Relaxed point defects in AgZn2GaO4 (I-42m)

Each is one defect in a periodic cell, named by the atoms that it adds and removes. Nearby atoms may have rearranged, and its site needn't be the most stable one. Unless it was free, the lattice is the bulk crystal's, which may come from another functional.

O in place of one Ag atom (Ag7Ga8O33Zn16, charge -3), loosely relaxed in r2SCAN:
64
Lattice="-9.68 0 0 0 -9.68 0 -4.84 -4.84 8.5889" pbc="T T T"
Ag -4.851 -4.746 0.066
Ga -7.378 -2.204 0.159
O -1.397 -8.279 1.045
O -6.211 -8.111 1.102
O -3.41 -6.193 1.113
O -6.249 -3.435 1.146
O -3.474 -1.397 1.103
O -8.298 -6.214 1.164
O -1.486 -3.49 1.187
Zn -7.419 -9.663 1.865
Zn -2.428 -9.638 2.002
O -8.148 -1.863 1.983
Zn -9.756 -7.254 2.058
Zn -4.843 -7.161 2.088
Zn -4.889 -2.366 2.138
Zn -2.46 -4.861 2.224
Zn -7.326 -4.764 2.171
Zn -9.85 -2.577 2.298
O -5.802 -10.504 2.989
O -8.734 -8.655 3.034
O -3.758 -8.53 3.032
O -10.87 -10.72 3.114
O -5.857 -5.79 3.131
O -10.828 -5.987 3.208
O -8.849 -4.072 3.219
O -3.836 -3.757 3.167
Ag -7.174 -2.521 3.994
Ag -7.299 -7.293 4.138
Ga -9.702 -9.751 4.163
Ga -4.815 -9.531 4.18
Ga -4.871 -4.774 4.329
Ga -9.794 -5.028 4.442
Ag -12.056 -12.14 4.522
Ag -12.202 -7.299 4.579
O -8.653 -10.758 5.324
O -3.828 -10.532 5.38
O -10.662 -8.747 5.389
O -5.831 -8.563 5.411
O -5.956 -3.748 5.433
O -8.611 -5.957 5.514
O -3.881 -5.779 5.508
O -10.743 -3.96 5.62
Zn -4.915 -11.959 6.335
Zn -7.253 -9.685 6.251
Zn -9.723 -12.078 6.392
Zn -9.588 -7.444 6.442
Zn -12.133 -9.567 6.49
Zn -4.857 -7.175 6.549
Zn -7.271 -4.839 6.507
Zn -12.227 -4.87 6.777
O -13.108 -12.759 7.152
O -6.312 -11.026 7.346
O -8.333 -13.096 7.406
O -11.037 -10.969 7.403
O -8.161 -8.382 7.4
O -10.944 -6.531 7.367
O -13.172 -8.21 7.549
O -6.259 -6.194 7.476
Ga -7.266 -12.087 8.531
Ga -12.141 -12.033 8.505
Ag -9.869 -4.873 8.5
Ag -4.884 -9.704 8.571
Ga -7.257 -7.262 8.574
O -12.795 -5.264 8.588

O in place of one Ag atom (Ag7Ga8O33Zn16, charge -2, atomic moments summing to 0.9 μB), loosely relaxed in r2SCAN:
64
Lattice="-9.68 0 0 0 -9.68 0 -4.84 -4.84 8.5889" pbc="T T T"
Ag -4.852 -4.742 0.068
Ga -7.349 -2.251 0.123
O -8.034 -0.512 0.054
O -1.405 -8.276 1.064
O -6.222 -8.128 1.108
O -3.422 -6.203 1.118
O -3.467 -1.39 1.099
O -8.307 -6.213 1.158
O -1.48 -3.482 1.166
O -6.269 -3.422 1.178
Zn -7.404 -9.608 1.865
Zn -2.429 -9.633 2.016
O -8.161 -1.805 2
Zn -9.759 -7.258 2.063
Zn -4.841 -7.173 2.104
Zn -4.837 -2.382 2.121
Zn -2.456 -4.865 2.203
Zn -7.311 -4.829 2.155
Zn -9.897 -2.555 2.295
O -8.729 -8.644 3.043
O -3.794 -8.571 3.044
O -10.861 -10.705 3.125
O -5.834 -10.59 3.062
O -5.856 -5.801 3.137
O -10.785 -5.938 3.191
O -8.793 -4.006 3.246
O -3.823 -3.767 3.157
Ag -7.226 -2.515 3.856
Ga -9.702 -9.727 4.181
Ga -4.819 -9.57 4.217
Ag -7.286 -7.311 4.179
Ga -4.864 -4.773 4.321
Ga -9.781 -4.995 4.447
Ag -12.04 -12.154 4.514
Ag -12.202 -7.272 4.53
O -8.647 -10.762 5.312
O -3.819 -10.573 5.403
O -10.671 -8.715 5.392
O -5.827 -8.588 5.434
O -5.982 -3.692 5.352
O -8.599 -5.933 5.502
O -3.882 -5.773 5.512
O -10.745 -3.953 5.632
Zn -7.267 -9.692 6.276
Zn -9.714 -12.072 6.395
Zn -4.905 -11.995 6.352
Zn -9.592 -7.403 6.427
Zn -12.126 -9.574 6.474
Zn -4.858 -7.181 6.542
Zn -7.247 -4.814 6.482
Zn -12.238 -4.89 6.806
O -13.12 -12.83 7.211
O -6.308 -11.042 7.345
O -8.325 -13.096 7.399
O -11.04 -10.972 7.407
O -8.184 -8.364 7.397
O -10.954 -6.477 7.364
O -13.16 -8.223 7.532
O -6.255 -6.18 7.453
Ga -7.267 -12.093 8.536
Ga -12.137 -12.023 8.509
Ag -4.89 -9.705 8.54
Ag -9.837 -4.854 8.505
Ga -7.253 -7.246 8.551
